Relaxed surfaces of RbZrMnF7 (Cmcm)

Miller indices refer to the conventional cell with roughly a = 6.5 Å, b = 11.0 Å, c = 8.2 Å. A slab's termination, or an adsorbate's site, needn't be the most stable one. Unless it was free, the lattice is the bulk crystal's, which may come from another functional.

A (010) slab (56 F, 8 Mn, 8 Rb and 8 Zr atoms), relaxed in r2SCAN+rVV10+U:
80
Lattice="10.6159 0 0 -2.2978 10.3642 0 0 0 26.7714" pbc="T T F"
Rb 5.052 0.08 8.167
Rb 9.211 5.262 8.167
F 6.552 3.374 8.251
F 0.095 8.556 8.251
F 2.722 0.364 9.517
F 4.497 2.412 9.47
F 6.881 5.546 9.517
F 8.656 7.594 9.47
F -0.503 2.984 9.596
F 1.108 5.031 9.598
F 3.656 8.166 9.596
F 5.267 10.214 9.598
Zr 5.883 3.817 10.075
F 4.242 5.089 10.112
Zr -0.574 8.999 10.075
F -2.215 10.271 10.112
Mn 9.07 1.233 10.263
Mn 2.613 6.415 10.263
F 7.444 2.554 10.566
F 0.987 7.736 10.566
F 5.24 0.03 11.058
F 9.399 5.213 11.058
F 1.946 2.707 11.185
F 6.105 7.889 11.185
Mn 3.575 1.398 11.301
Zr 0.376 3.954 11.288
Mn 7.734 6.58 11.301
Zr 4.535 9.136 11.288
F 5.035 2.877 11.787
F 6.61 4.813 11.8
F -1.421 8.059 11.787
F 0.153 9.995 11.8
F 8.291 0.125 11.916
F 9.99 2.239 11.918
F 1.834 5.307 11.916
F 3.533 7.421 11.918
F 0.037 4.236 13.274
F 4.196 9.418 13.274
Rb 7.469 2.498 13.395
Rb 4.26 5.113 13.376
Rb 1.012 7.68 13.395
Rb -2.196 10.295 13.376
F 3.255 1.637 13.496
F 7.414 6.819 13.496
F 5.043 2.732 14.851
F 6.778 4.816 14.855
F -1.414 7.915 14.851
F 0.321 9.998 14.855
F 8.271 0.283 14.991
F 9.833 2.227 14.964
F 1.814 5.465 14.991
F 3.376 7.409 14.964
Zr 3.601 1.362 15.482
Mn 0.351 3.996 15.468
Zr 7.76 6.544 15.482
Mn 4.51 9.178 15.468
F 5.193 0.141 15.578
F 9.352 5.323 15.578
F 1.994 2.602 15.713
F 6.153 7.784 15.713
F 4.231 5.165 16.206
F -2.226 10.347 16.206
Mn 5.837 3.82 16.507
Mn -0.619 9.002 16.507
Zr 9.12 1.238 16.696
F 7.457 2.481 16.658
Zr 2.663 6.42 16.696
F 1 7.663 16.658
F 2.735 0.38 17.174
F 4.324 2.446 17.17
F -0.531 2.998 17.236
F 6.894 5.562 17.174
F 8.483 7.628 17.17
F 3.628 8.18 17.236
F 1.316 4.993 17.321
F 5.474 10.175 17.321
F 9.827 0.84 18.518
F 3.37 6.022 18.518
Rb 1.773 2.616 18.604
Rb 5.932 7.798 18.604

A (010) slab (56 F, 8 Mn, 8 Rb and 8 Zr atoms), relaxed in r2SCAN+rVV10+U with the first 24 atoms held:
80
Lattice="10.6159 0 0 -2.2978 10.3642 0 0 0 25.2835" pbc="T T F"
F 10.579 0.029 11.226
F 7.424 2.562 11.226
F 4.123 5.211 11.226
F 0.967 7.744 11.226
Zr 9.002 1.296 11.345
Mn 5.773 3.887 11.344
Zr 2.545 6.478 11.345
Mn -0.684 9.069 11.344
F 2.932 0.346 11.803
F 4.455 2.245 11.803
F 7.091 5.529 11.803
F 8.614 7.427 11.803
F -0.358 2.861 11.898
F 1.288 4.912 11.898
F 3.801 8.043 11.898
F 5.447 10.094 11.898
Rb 5.308 0 13.434
F 9.002 1.296 13.386
Rb 2.08 2.591 13.434
Rb -1.149 5.182 13.434
F 2.545 6.478 13.386
Rb 6.239 7.773 13.434
F 5.773 3.887 13.482
F -0.684 9.069 13.482
F 0.696 3.845 7.996
F 4.856 9.027 7.996
F 3.555 1.467 8.095
Rb 3.378 4.355 8.056
F 7.714 6.649 8.095
Rb 7.537 9.537 8.056
Rb 7.686 2.975 8.256
Rb 1.228 8.157 8.256
F 5.137 2.726 9.53
F 6.459 5.007 9.528
F -1.32 7.908 9.53
F 0.003 10.189 9.528
F 8.076 0.515 9.635
F 9.851 2.13 9.615
F 1.619 5.697 9.635
F 3.394 7.312 9.615
Mn 0.454 3.872 9.984
Mn 4.613 9.054 9.984
Zr 3.678 1.3 10.089
F 9.255 5.023 10.091
Zr 7.837 6.482 10.089
F 2.798 10.206 10.091
F 2.269 2.754 10.274
F 6.429 7.936 10.274
F 2.886 0.284 14.902
F 4.522 2.323 14.909
F 7.045 5.466 14.902
F 8.681 7.505 14.909
F -0.182 3.084 15.041
F 3.977 8.266 15.041
F 0.079 0.035 15.453
Mn 9.137 1.464 15.452
F 7.404 2.674 15.455
F 4.238 5.217 15.453
Mn 2.681 6.646 15.452
F 0.948 7.856 15.455
Zr 5.782 3.897 15.557
Zr -0.675 9.079 15.557
F 1.408 5.061 15.794
F 5.567 10.243 15.794
Mn 3.696 1.297 16.623
Mn 7.855 6.479 16.623
F 1.986 2.565 16.716
F 9.464 5.086 16.719
F 6.145 7.747 16.716
F 3.007 10.268 16.719
Zr 0.379 3.778 16.992
Zr 4.538 8.96 16.992
F 4.968 2.886 17.18
F 6.581 4.893 17.187
F -1.489 8.068 17.18
F 0.124 10.075 17.187
F 9.762 2.241 17.358
F 3.305 7.423 17.358
F 0.859 4.375 18.727
F 5.018 9.557 18.727

A (110) slab (56 F, 8 Mn, 8 Rb and 8 Zr atoms), relaxed in r2SCAN+rVV10+U:
80
Lattice="10.4465 0 0 -2.6765 10.0978 0 0 0 27.2391" pbc="T T F"
F 3.822 0.719 8.022
F 7.707 5.767 8.022
F -0.217 3.696 8.075
F 3.668 8.745 8.075
Rb 7.431 3.153 8.174
Rb 0.87 8.202 8.175
F 7.909 0.7 9.655
F 2.134 2.916 9.714
F 1.347 5.749 9.655
F 6.02 7.965 9.714
Mn 3.738 1.443 9.803
Mn 7.623 6.492 9.803
F 5.289 2.945 9.906
Zr 0.433 3.974 9.886
F -1.273 7.994 9.906
Zr 4.318 9.023 9.886
F -1.281 4.944 10.404
F 2.604 9.993 10.404
F -0.525 2.347 10.633
F 3.36 7.396 10.633
F 2.411 0.035 10.67
F 6.295 5.084 10.671
F 4.046 2.122 11.812
F 1.012 4.416 11.833
F 7.931 7.171 11.812
F 4.897 9.465 11.833
Mn 8.762 1.168 11.947
Zr 5.44 3.677 11.859
Mn 2.2 6.217 11.947
Zr -1.122 8.726 11.859
F 7.037 2.401 12.003
F 3.786 4.833 11.99
F 0.475 7.449 12.002
F 7.671 9.883 11.99
F 6.41 4.923 13.2
F -0.152 9.972 13.2
F 9.729 2.375 13.408
F 3.168 7.423 13.408
Rb 5.38 0.175 13.462
Rb -1.182 5.224 13.462
Rb 2.153 2.769 13.797
F 5.026 3.05 13.85
Rb 6.038 7.818 13.797
F -1.536 8.099 13.85
F 8.273 0.558 14.057
F 1.712 5.607 14.057
F 0.426 0.597 15.254
F 7.688 3.115 15.27
Mn 5.944 4.294 15.311
F 4.311 5.646 15.255
F 1.126 8.164 15.27
Mn -0.617 9.343 15.311
F 3.496 0.855 15.424
Zr 9.23 1.814 15.399
F -0.07 3.559 15.446
F 7.381 5.904 15.424
Zr 2.669 6.863 15.399
F 3.815 8.608 15.446
F 8.092 0.624 16.587
F 5.101 2.872 16.625
F 1.531 5.672 16.587
F -1.461 7.921 16.624
F 2.396 2.936 16.855
F 6.282 7.985 16.855
Zr 3.774 1.528 17.371
F -0.549 2.148 17.352
Zr 7.659 6.577 17.372
F 3.336 7.197 17.352
F 5.233 0.155 17.544
Mn 0.506 4.031 17.455
F -1.328 5.204 17.544
Mn 4.392 9.08 17.455
F 2.294 0.187 17.601
F 6.179 5.237 17.602
Rb 10.247 0.023 19.082
Rb 3.685 5.071 19.081
F 3.875 2.227 19.183
F 1.228 4.135 19.236
F 7.761 7.276 19.183
F 5.114 9.185 19.236

A (130) slab (112 F, 16 Mn, 16 Rb and 16 Zr atoms), relaxed in r2SCAN+rVV10+U:
160
Lattice="11.3529 0 0 0 16.5584 0 0 0 28.5414" pbc="T T F"
F 8.039 6.203 7.967
F 8.039 14.482 7.967
F 2.004 2.071 8.308
F 5.506 6.212 8.34
F 2.004 10.35 8.308
F 5.506 14.492 8.34
F 5.432 2.069 8.374
F 5.432 10.348 8.374
F 1.775 6.208 8.558
F 1.775 14.488 8.558
Mn 3.616 6.21 9.31
Mn 3.616 14.489 9.31
F 3.63 0.07 9.403
Zr 3.668 2.071 9.369
F 3.634 4.071 9.401
F 3.63 8.349 9.403
Zr 3.668 10.35 9.369
F 3.634 12.35 9.401
Rb 0.125 4.255 9.502
Rb 0.128 8.164 9.501
Rb 0.125 12.534 9.502
Rb 0.128 16.443 9.5
Zr 7.104 6.209 9.664
Zr 7.104 14.488 9.664
Mn 7.022 2.069 9.886
F 7.038 4.156 9.872
F 7.039 8.261 9.87
Mn 7.022 10.348 9.886
F 7.038 12.435 9.872
F 7.039 16.54 9.87
F 9.178 6.212 10.188
F 9.178 14.491 10.188
F 9.106 2.07 10.253
F 9.106 10.349 10.253
F 5.231 6.209 10.721
F 5.231 14.488 10.721
F 5.087 2.069 10.872
F 5.087 10.348 10.871
F 2.478 2.073 10.996
F 2.478 10.353 10.996
F 2.545 6.211 11.205
F 2.545 14.49 11.205
F 11.291 2.068 11.42
F 11.291 10.347 11.42
F 0.098 6.21 11.51
F 0.098 14.489 11.51
F 7.396 6.209 11.804
F 7.396 14.488 11.804
F 7.401 2.069 11.997
F 7.401 10.348 11.997
F 9.501 0.054 12.326
F 9.504 4.086 12.321
F 9.501 8.333 12.326
F 9.504 12.365 12.321
Zr 9.435 2.07 12.388
Mn 9.41 6.209 12.4
Zr 9.435 10.349 12.388
Mn 9.41 14.489 12.4
Rb 5.58 4.209 12.715
Rb 5.579 8.208 12.715
Rb 5.58 12.488 12.715
Rb 5.579 16.487 12.715
Mn 1.585 2.07 12.924
Mn 1.585 10.349 12.924
F 1.52 4.182 13.03
Zr 1.582 6.21 12.982
F 1.521 8.238 13.031
F 1.52 12.461 13.03
Zr 1.582 14.489 12.982
F 1.521 16.517 13.031
F 3.618 6.208 13.448
F 3.618 14.487 13.448
F 3.681 2.07 13.473
F 3.681 10.349 13.473
F 10.957 2.07 13.812
F 10.957 10.349 13.812
F 11.038 6.21 13.871
F 11.038 14.489 13.871
F 8.514 2.074 14.212
F 8.514 10.353 14.212
F 8.358 6.205 14.329
F 8.358 14.484 14.329
F 5.834 2.069 14.671
F 5.915 6.209 14.729
F 5.834 10.348 14.671
F 5.915 14.488 14.729
F 1.902 2.071 15.094
F 1.839 6.21 15.068
F 1.902 10.35 15.094
F 1.839 14.489 15.068
F 3.998 0.041 15.51
F 4 4.097 15.511
F 3.998 8.321 15.511
F 4 12.376 15.511
Zr 3.937 2.069 15.559
Mn 3.934 6.209 15.618
Zr 3.937 10.349 15.559
Mn 3.934 14.488 15.618
Rb 11.293 0.071 15.826
Rb 11.292 4.07 15.826
Rb 11.293 8.35 15.826
Rb 11.292 12.349 15.826
Mn 7.463 2.07 16.141
Mn 7.463 10.349 16.141
F 7.368 4.193 16.22
Zr 7.437 6.209 16.153
F 7.371 8.225 16.215
F 7.368 12.473 16.22
Zr 7.437 14.488 16.153
F 7.371 16.504 16.215
F 9.471 6.21 16.544
F 9.471 14.489 16.544
F 9.476 2.07 16.738
F 9.476 10.35 16.738
F 5.422 2.069 17.031
F 5.422 10.348 17.031
F 5.582 6.211 17.121
F 5.582 14.49 17.121
F 2.975 2.069 17.336
F 2.975 10.348 17.336
F 3.041 6.206 17.545
F 3.041 14.485 17.545
F 0.432 6.21 17.67
F 0.432 14.49 17.67
F 0.288 2.07 17.821
F 0.288 10.349 17.821
F 7.766 6.21 18.289
F 7.766 14.489 18.289
F 7.694 2.067 18.353
F 7.694 10.347 18.353
F 9.833 0.018 18.672
F 9.835 4.123 18.67
Mn 9.851 6.21 18.655
F 9.833 8.297 18.672
F 9.835 12.402 18.67
Mn 9.851 14.489 18.655
Zr 9.768 2.071 18.877
Zr 9.768 10.35 18.877
Rb 5.392 0.115 19.041
Rb 5.394 4.025 19.04
Rb 5.392 8.394 19.041
Rb 5.394 12.304 19.04
F 1.885 4.208 19.14
F 1.89 8.209 19.138
F 1.885 12.488 19.14
F 1.89 16.488 19.139
Mn 1.903 2.069 19.231
Zr 1.852 6.209 19.172
Mn 1.903 10.348 19.231
Zr 1.852 14.488 19.172
F 3.744 2.071 19.983
F 3.744 10.35 19.983
F 0.013 2.067 20.202
F 0.087 6.21 20.167
F 3.516 6.208 20.233
F 0.013 10.346 20.202
F 0.087 14.489 20.167
F 3.516 14.487 20.233
F 8.834 2.077 20.574
F 8.834 10.356 20.574

A (100) slab (112 F, 16 Mn, 16 Rb and 16 Zr atoms), relaxed in r2SCAN+rVV10+U:
160
Lattice="13.665 0 0 3.6328 13.1733 0 0 0 28.4973" pbc="T T F"
F 10.605 0.272 7.843
F 11.707 6.317 7.843
F 5.589 6.859 7.843
F 6.691 12.903 7.843
F 13.848 2.741 7.961
F 8.466 3.845 7.961
F 8.832 9.327 7.961
F 3.45 10.432 7.961
Rb 0 0 8.753
F 5.569 1.639 8.814
Rb 11.157 3.293 8.753
F 3.079 4.948 8.814
Rb 8.649 6.586 8.753
F 14.218 8.226 8.814
Rb 6.141 9.88 8.753
F 11.728 11.535 8.814
Mn 7.297 2.956 9.245
Mn 1.351 3.631 9.245
Mn 15.946 9.543 9.245
Mn 10 10.217 9.245
Zr 4.026 0.465 9.37
F 8.409 1.135 9.403
F 2.812 2.076 9.404
F 5.837 4.512 9.402
F 13.903 5.451 9.401
Zr 4.622 6.122 9.37
Zr 12.675 7.052 9.37
F 3.393 7.722 9.403
F 11.461 8.663 9.404
F 14.486 11.098 9.402
F 8.887 12.038 9.401
Zr 13.271 12.709 9.37
F 11.059 0.617 10.426
F 11.254 5.97 10.426
F 6.042 7.204 10.426
F 6.238 12.557 10.426
F 13.591 2.544 10.6
F 8.723 4.042 10.6
F 8.575 9.131 10.6
F 3.707 10.628 10.6
F 4.454 0.789 11.334
F 6.874 2.634 11.329
F 1.774 3.955 11.329
F 4.195 5.797 11.335
F 13.103 7.376 11.334
F 15.523 9.22 11.329
F 10.423 10.541 11.329
F 12.844 12.384 11.335
Mn 10.761 0.391 12.604
F 1.744 1.381 12.593
F 12.439 1.673 12.62
F 9.361 1.978 12.595
Zr 14.072 2.913 12.559
Zr 8.241 3.675 12.559
F 12.952 4.609 12.595
F 9.872 4.917 12.62
F 6.904 5.207 12.594
Mn 11.552 6.197 12.604
Mn 5.745 6.978 12.604
F 10.393 7.968 12.593
F 7.422 8.26 12.62
F 4.345 8.565 12.595
Zr 9.056 9.499 12.559
Zr 3.225 10.262 12.559
F 7.936 11.196 12.595
F 4.856 11.504 12.62
F 15.553 11.793 12.594
Mn 6.536 12.783 12.604
Rb 6.831 -0.001 12.702
Rb 4.323 3.293 12.699
Rb 1.815 6.586 12.702
Rb 12.972 9.88 12.699
F 6.867 2.63 13.776
F 1.781 3.958 13.776
F 15.516 9.217 13.776
F 10.43 10.544 13.776
F 4.333 0.701 13.918
F 4.315 5.888 13.918
F 12.982 7.287 13.918
F 12.964 12.474 13.918
F 13.656 2.593 14.579
F 8.658 3.992 14.579
F 8.64 9.179 14.579
F 3.643 10.579 14.579
F 11.122 0.663 14.722
F 11.193 5.922 14.721
F 6.106 7.25 14.722
F 6.177 12.509 14.721
Rb 0.002 0 15.798
Rb 11.158 3.294 15.795
Rb 8.65 6.587 15.798
Rb 6.142 9.881 15.795
Zr 3.917 0.381 15.939
F 8.629 1.315 15.903
F 5.551 1.62 15.877
F 2.58 1.912 15.904
Mn 7.228 2.902 15.894
Mn 1.421 3.683 15.894
F 6.069 4.673 15.903
F 3.101 4.963 15.877
F 13.687 5.271 15.902
Zr 4.733 6.205 15.939
Zr 12.566 6.967 15.939
F 3.613 7.902 15.903
F 14.2 8.206 15.877
F 11.229 8.499 15.904
Mn 15.877 9.489 15.894
Mn 10.07 10.27 15.894
F 14.718 11.26 15.903
F 11.75 11.549 15.877
F 8.671 11.857 15.902
Zr 13.381 12.791 15.939
F 11.116 0.66 17.168
F 13.535 2.504 17.163
F 8.779 4.083 17.163
F 11.2 5.925 17.168
F 6.1 7.246 17.168
F 8.519 9.091 17.163
F 3.763 10.67 17.163
F 6.184 12.512 17.168
F 4.398 0.749 17.898
F 4.251 5.838 17.898
F 13.047 7.336 17.898
F 12.9 12.425 17.898
F 6.931 2.676 18.071
F 1.719 3.91 18.072
F 15.58 9.263 18.071
F 10.368 10.496 18.072
F 1.513 1.217 19.094
F 9.58 2.158 19.095
Zr 13.963 2.828 19.127
Zr 8.352 3.758 19.127
F 12.735 4.429 19.097
F 7.136 5.368 19.095
F 10.161 7.804 19.093
F 4.564 8.744 19.095
Zr 8.947 9.415 19.127
Zr 3.336 10.345 19.127
F 7.719 11.016 19.097
F 15.785 11.955 19.095
Mn 10.692 0.337 19.252
Mn 11.622 6.249 19.252
Mn 5.676 6.924 19.252
Mn 6.606 12.836 19.252
Rb 6.833 0 19.744
F 12.421 1.654 19.683
Rb 4.325 3.294 19.744
F 9.894 4.932 19.683
Rb 1.816 6.587 19.744
F 7.405 8.241 19.683
Rb 12.974 9.88 19.744
F 4.878 11.519 19.683
F 4.141 0.553 20.537
F 4.508 6.035 20.536
F 12.79 7.139 20.537
F 13.156 12.621 20.536
F 7.385 3.021 20.654
F 1.267 3.563 20.654
F 16.033 9.608 20.654
F 9.916 10.15 20.654
